Relaxed point defects in Zn3MgTe4 (Pnma)

Each is one defect in a periodic cell, named by the atoms that it adds and removes. Nearby atoms may have rearranged, and its site needn't be the most stable one. Unless it was free, the lattice is the bulk crystal's, which may come from another functional.

Sb in place of one Te atom (Mg8SbTe31Zn24, atomic moments summing to 0.5 μB), relaxed in r2SCAN+rVV10:
64
Lattice="0 8.7593 -7.1606 0 8.7593 7.1606 15.193 0 0" pbc="T T T"
Zn 10.084 8.767 -6.024
Te 4.952 8.832 -5.616
Te 8.794 10.949 -5.278
Te 8.945 6.569 -5.118
Te 12.553 8.84 -5.11
Zn 2.478 8.759 -4.672
Zn 6.167 10.946 -4.661
Mg 6.195 6.568 -4.644
Zn 12.655 4.345 -2.47
Zn 9.037 6.569 -2.455
Zn 12.656 8.792 -2.472
Mg 8.975 10.953 -2.491
Zn 12.707 13.155 -2.444
Te 2.639 13.201 -2.05
Te 2.598 4.473 -2.011
Te 2.598 8.662 -2.013
Te 6.228 10.938 -1.998
Te 6.403 6.57 -1.858
Te 13.925 6.568 -1.826
Te 14.029 15.331 -1.724
Te 13.845 2.189 -1.553
Te 13.843 10.951 -1.551
Te 10.208 4.44 -1.493
Te 10.209 8.699 -1.495
Te 10.231 13.209 -1.51
Zn 5.086 4.409 -1.107
Zn 1.292 6.567 -1.102
Zn 5.085 8.729 -1.104
Zn 5.1 13.153 -1.108
Zn 1.472 15.328 -1.076
Mg 1.398 2.181 -1.041
Mg 1.397 10.956 -1.046
Mg 13.816 6.573 0.95
Zn 13.758 2.206 1.11
Zn 13.757 10.935 1.113
Zn 10.084 13.13 1.135
Mg 13.797 15.33 1.074
Zn 10.104 4.374 1.155
Zn 10.102 8.765 1.152
Te 4.967 4.295 1.53
Te 4.962 8.838 1.535
Te 4.953 13.063 1.542
Sb 1.406 6.566 1.593
Te 1.349 15.324 1.581
Te 1.185 2.167 1.744
Te 1.186 10.967 1.74
Te 8.792 10.949 1.883
Te 8.942 6.571 2.035
Te 12.588 4.34 2.063
Te 12.585 8.8 2.064
Te 12.554 13.06 2.05
Zn 2.475 4.383 2.444
Mg 6.189 6.568 2.516
Zn 2.47 8.749 2.45
Zn 6.164 10.949 2.501
Zn 2.479 13.133 2.49
Zn 9.038 6.571 4.692
Zn 12.706 8.744 4.717
Mg 8.975 10.944 4.67
Te 2.639 8.697 5.111
Te 6.228 10.958 5.162
Te 6.407 6.57 5.308
Te 10.23 8.69 5.653
Zn 5.099 8.745 6.054
